Relaxed surfaces of Zr2TcIn (Fm-3m)

Miller indices refer to the conventional cell with roughly a = 6.8 Å. A slab's termination, or an adsorbate's site, needn't be the most stable one. Unless it was free, the lattice is the bulk crystal's, which may come from another functional.

A (100) slab (10 In, 10 Tc and 20 Zr atoms), relaxed in r2SCAN+rVV10:
40
Lattice="6.7976 0 0 0 6.7976 0 0 0 31.9941" pbc="T T F"
In 4.274 0.909 8.181
Zr 1.372 2.274 8.232
In 5.939 4.308 8.181
Zr 2.043 5.673 8.232
Tc 0.138 0.031 9.398
Tc 3.278 3.43 9.398
Zr 5.663 2.05 10.563
Zr 4.55 5.449 10.563
Zr 2.243 1.041 10.836
Zr 1.173 4.44 10.836
In 3.538 3.312 12.419
In 6.675 6.711 12.419
Tc 6.707 3.332 12.813
Tc 3.506 6.731 12.813
Zr 1.714 1.637 14.209
Zr 1.702 5.036 14.209
Zr 5.165 1.682 14.31
Zr 5.049 5.081 14.31
In 0.087 3.385 15.989
Tc 3.376 3.385 15.989
Tc 0.04 6.784 15.989
In 3.329 6.784 15.989
Zr 5.049 1.689 17.668
Zr 5.165 5.088 17.668
Zr 1.702 1.734 17.769
Zr 1.714 5.133 17.769
Tc 3.506 0.04 19.166
Tc 6.707 3.438 19.166
In 6.675 0.06 19.56
In 3.538 3.458 19.56
Zr 1.173 2.331 21.143
Zr 2.243 5.729 21.143
Zr 4.55 1.322 21.416
Zr 5.663 4.721 21.416
Tc 3.278 3.34 22.58
Tc 0.138 6.739 22.58
Zr 2.043 1.097 23.747
Zr 1.372 4.496 23.747
In 5.939 2.462 23.798
In 4.274 5.861 23.798

A (110) slab (14 In, 14 Tc and 28 Zr atoms), relaxed in r2SCAN+rVV10:
56
Lattice="6.7976 0 0 0 9.6133 0 0 0 29.42" pbc="T T F"
In 3.395 4.799 7.216
In 3.397 9.605 7.216
Zr 1.567 2.394 7.434
Zr 5.225 2.396 7.434
Zr 1.567 7.203 7.434
Zr 5.225 7.201 7.434
Tc 6.796 4.799 7.77
Tc 6.794 9.605 7.77
Tc 3.396 2.395 9.812
Zr 1.731 4.799 9.814
Zr 5.062 4.799 9.814
Tc 3.396 7.202 9.812
Zr 1.73 9.605 9.814
Zr 5.061 9.605 9.814
In 6.795 2.395 9.905
In 6.795 7.202 9.905
Zr 1.706 2.396 12.274
Zr 5.086 2.395 12.274
In 3.396 4.799 12.27
Tc 6.795 4.799 12.298
Zr 1.706 7.201 12.274
Zr 5.086 7.203 12.274
In 3.396 9.605 12.27
Tc 6.795 9.605 12.298
Tc 3.396 2.395 14.67
In 6.795 2.395 14.67
Zr 1.69 4.799 14.67
Zr 5.102 4.799 14.67
Tc 3.396 7.202 14.67
In 6.795 7.202 14.67
Zr 1.69 9.605 14.67
Zr 5.101 9.605 14.67
Tc 6.795 4.799 17.042
Tc 6.795 9.605 17.042
Zr 1.706 2.396 17.066
Zr 5.086 2.395 17.066
In 3.396 4.799 17.071
Zr 1.706 7.201 17.066
Zr 5.086 7.203 17.066
In 3.396 9.605 17.071
In 6.795 2.395 19.435
In 6.795 7.202 19.435
Tc 3.396 2.395 19.528
Zr 1.731 4.799 19.526
Zr 5.062 4.799 19.526
Tc 3.396 7.202 19.528
Zr 1.73 9.605 19.526
Zr 5.061 9.605 19.526
Tc 6.796 4.799 21.57
Tc 6.794 9.605 21.57
Zr 1.567 2.394 21.907
Zr 5.225 2.396 21.907
Zr 1.567 7.203 21.907
Zr 5.225 7.201 21.907
In 3.395 4.799 22.124
In 3.397 9.605 22.124

A (221) slab (10 In, 10 Tc and 20 Zr atoms), relaxed in r2SCAN+rVV10:
40
Lattice="4.8067 0 0 0 14.42 0 0 0 26.3294" pbc="T T F"
In 0 2.694 7.669
In 0 11.897 8.147
Zr 2.403 4.312 8.278
Tc 2.403 10.291 8.456
Zr 2.403 1.134 8.599
In 2.403 7.295 8.65
Zr 0 9.01 9.11
Tc 0 14.379 9.417
Zr 0 5.679 9.836
Zr 2.403 12.612 9.888
Tc 2.403 3.904 10.717
Zr 0 2.371 10.773
Zr 2.403 9.687 10.896
In 2.403 0.799 11.544
Tc 0 7.94 11.55
Zr 0 13.477 11.924
Zr 2.403 6.428 12.001
In 0 4.727 12.58
Tc 2.403 12.066 12.689
Zr 0 10.473 12.943
Zr 2.403 3.146 13.386
Tc 0 1.553 13.641
In 2.403 8.892 13.749
Zr 0 7.191 14.328
Zr 2.403 0.142 14.405
Tc 2.403 5.679 14.779
In 0 12.819 14.786
Zr 0 3.932 15.434
Tc 0 9.715 15.612
Zr 2.403 11.248 15.556
Zr 0 1.007 16.442
Zr 2.403 7.939 16.493
Tc 2.403 13.659 16.912
Zr 2.403 4.609 17.219
In 0 6.324 17.679
Zr 0 12.485 17.73
Tc 0 3.328 17.874
Zr 0 9.307 18.051
In 2.403 1.722 18.183
In 2.403 10.925 18.661

A (531) slab (9 In, 9 Tc and 18 Zr atoms), relaxed in r2SCAN+rVV10 with the first 14 atoms held:
36
Lattice="8.3254 0 0 -1.3876 8.2089 0 0 0 25.0538" pbc="T T F"
In 5.55 5.16 10.66
Zr 4.163 7.74 10.947
Tc 4.163 2.111 11.234
Zr 2.775 4.691 11.522
In 1.388 7.271 11.809
Zr 1.388 1.642 12.096
Tc 0 4.222 12.383
Zr 6.938 6.802 12.671
In 6.938 1.173 12.958
Zr 5.55 3.753 13.245
Tc 4.163 6.333 13.532
Zr 4.163 0.704 13.82
In 2.775 3.284 14.107
Zr 1.388 5.864 14.394
In 5.868 1.172 7.739
Zr 0.459 0.49 7.957
Zr 5.295 6.494 8.084
Tc 6.684 4.109 8.206
Zr 4.255 3.542 8.633
Zr 3.186 0.511 9.246
In 1.385 3.086 9.187
Tc 2.94 6.068 9.226
Zr -0.018 5.738 9.602
Zr 6.95 2.554 10.308
Tc 6.925 8.098 10.302
Tc 1.346 0.362 14.551
Zr -0.024 2.899 14.906
In 6.833 5.318 15.509
Tc 5.465 2.364 15.571
Zr 5.446 8.035 15.567
Zr 4.036 4.845 16.185
Tc 1.522 4.365 16.551
Zr 2.82 1.934 16.67
In 2.844 7.463 16.816
Zr -0.092 7.468 16.867
In -0.195 1.747 17.544

A (531) slab (18 In, 18 Tc and 36 Zr atoms), relaxed in r2SCAN+rVV10 with the first 26 atoms held:
72
Lattice="8.3254 0 0 2.7751 16.4178 0 0 0 25.3411" pbc="T T F"
In 8.325 5.629 10.947
In 9.713 13.838 10.947
Zr 2.775 6.567 11.234
Zr 4.163 14.776 11.234
Tc 5.55 7.505 11.522
Tc 6.938 15.714 11.522
Zr 6.938 0.235 11.809
Zr 8.325 8.443 11.809
In 1.388 1.173 12.096
In 2.775 9.382 12.096
Zr 4.163 2.111 12.383
Zr 5.55 10.32 12.383
Tc 6.938 3.049 12.671
Tc 8.325 11.258 12.671
Zr 1.388 3.987 12.958
Zr 2.775 12.196 12.958
In 4.163 4.925 13.245
In 5.55 13.134 13.245
Zr 6.938 5.864 13.532
Zr 8.325 14.072 13.532
Tc 1.388 6.802 13.82
Tc 2.775 15.011 13.82
Zr 4.163 7.74 14.107
Zr 5.55 15.949 14.107
In 5.55 0.469 14.394
In 6.938 8.678 14.394
In 2.35 10.584 7.524
In 4.275 6.142 8.103
Zr 5.064 11.636 8.133
In 5.641 14.529 8.071
Zr 3.298 3.331 8.296
Zr 1.311 5.688 8.344
Zr 2.758 13.59 8.401
Tc 7.083 4.697 8.501
Tc 8.407 12.788 8.484
Zr 6.923 7.172 8.919
Zr 8.397 15.356 8.882
Zr 4.039 8.908 9.435
In 5.661 1.854 9.466
Tc 9.645 8.127 9.478
Tc 2.766 16.248 9.514
Zr 2.804 0.663 9.589
In 6.935 9.991 9.582
Zr 8.457 2.82 9.875
Zr 9.595 11.017 10.158
Tc 4.023 11.928 10.472
Tc 2.664 3.767 10.629
Zr 5.519 4.685 10.603
Zr 6.882 12.918 10.596
Zr 8.381 1.389 14.746
Zr 9.744 9.622 14.738
Tc 4.273 10.54 14.712
Tc 2.914 2.379 14.869
Zr 5.668 3.29 15.183
Zr 6.806 11.487 15.466
In 8.328 4.316 15.759
Zr 4.134 13.644 15.752
Tc 6.947 14.477 15.827
Zr 2.899 5.399 15.907
Tc 5.618 6.18 15.863
In 9.603 12.453 15.875
Zr 8.34 7.135 16.422
Zr 9.641 15.369 16.459
Tc 8.18 9.61 16.84
Zr 4.18 0.717 16.94
Tc 6.856 1.519 16.857
Zr 5.627 8.619 16.997
Zr 3.64 10.976 17.045
Zr 1.873 2.671 17.208
In 2.663 8.165 17.238
In 4.072 16.196 17.27
In 4.587 3.723 17.817

A (210) slab (14 In, 14 Tc and 28 Zr atoms), relaxed in r2SCAN+rVV10:
56
Lattice="8.3254 0 0 -2.7751 12.4107 0 0 0 25.64" pbc="T T F"
In 5.058 4.537 7.512
Zr 7.351 2.707 7.782
Zr -0.504 5.701 7.871
In 0.363 11.041 8.204
Tc 3.986 1.985 8.742
In 1.579 7.689 8.666
Tc -1.274 8.065 8.805
In 6.552 0.222 8.982
Zr 1.518 1.131 9.03
Zr 4.476 7.198 9.038
Zr 2.609 4.477 9.136
Zr 5.758 10.453 9.076
Tc -0.018 3.822 9.843
Tc 2.908 9.927 9.9
Zr 5.489 3.2 10.374
Zr 4.153 0.103 10.632
Zr -1.29 6.283 10.716
Zr 0.023 9.362 10.653
In 2.73 2.524 11.407
Tc 4.143 5.598 11.356
In 5.493 8.658 11.414
Tc -1.359 11.775 11.367
Zr -0.135 1.744 11.822
Zr 2.699 8.001 11.812
Zr 4.192 11.223 11.897
Zr 1.341 5.036 11.975
Tc 5.55 1.241 12.82
In 6.835 4.238 12.765
Tc 0 7.446 12.82
In 1.49 10.655 12.875
Zr 4.134 3.67 13.743
Zr -1.341 9.857 13.665
Zr 2.91 0.738 13.818
Zr 5.626 6.892 13.828
In 2.833 6.234 14.226
In -2.73 12.369 14.232
Tc 1.359 3.117 14.273
Tc 4.182 9.295 14.284
Zr 1.29 8.61 14.924
Zr 6.947 2.379 15.008
Zr -0.023 5.531 14.987
Zr 2.836 11.693 15.266
Tc 5.417 4.966 15.74
Tc 0.018 11.071 15.797
Zr 5.716 10.416 16.504
Zr 1.257 1.351 16.61
Zr 2.568 4.44 16.564
Zr 3.85 7.695 16.602
In 4.548 2.26 16.658
Tc 1.274 6.828 16.835
Tc 7.115 0.497 16.898
In -1.579 7.204 16.974
In -0.363 3.852 17.436
Zr 0.504 9.192 17.769
Zr 0.974 12.186 17.858
In 3.267 10.356 18.128

A (310) slab (10 In, 10 Tc and 20 Zr atoms), relaxed in r2SCAN+rVV10:
40
Lattice="6.7976 0 0 0 10.748 0 0 0 24.6732" pbc="T T F"
In 0 7.749 7.401
Zr 1.75 2.102 7.698
Zr 5.048 2.102 7.698
In 3.399 10.415 7.758
Tc 3.399 7.469 7.98
Zr 1.743 5.502 8.513
Zr 5.055 5.502 8.513
Tc 0 0.328 8.666
Tc 3.399 3.244 9.618
Zr 1.738 8.675 9.639
Zr 5.059 8.675 9.639
In 0 3.333 9.668
Zr 1.746 1.053 10.624
Zr 5.052 1.053 10.624
Tc 0 6.446 10.747
In 3.399 6.481 10.741
Zr 1.726 4.291 11.81
Zr 5.071 4.291 11.81
In 0 9.749 11.823
Tc 3.399 9.637 11.891
Tc 0 2.185 12.782
In 3.399 2.074 12.851
Zr 1.672 7.532 12.863
Zr 5.125 7.532 12.863
In 0 5.342 13.932
Tc 3.399 5.377 13.926
Zr 1.653 0.022 14.05
Zr 5.145 0.022 14.05
Zr 1.66 3.148 15.035
Zr 5.137 3.148 15.035
In 3.399 8.49 15.005
Tc 0 8.579 15.055
Tc 3.399 0.747 16.007
Zr 1.656 6.321 16.16
Zr 5.142 6.321 16.16
Tc 0 4.354 16.693
In 0 1.408 16.915
Zr 1.649 9.721 16.975
Zr 5.148 9.721 16.975
In 3.399 4.074 17.273
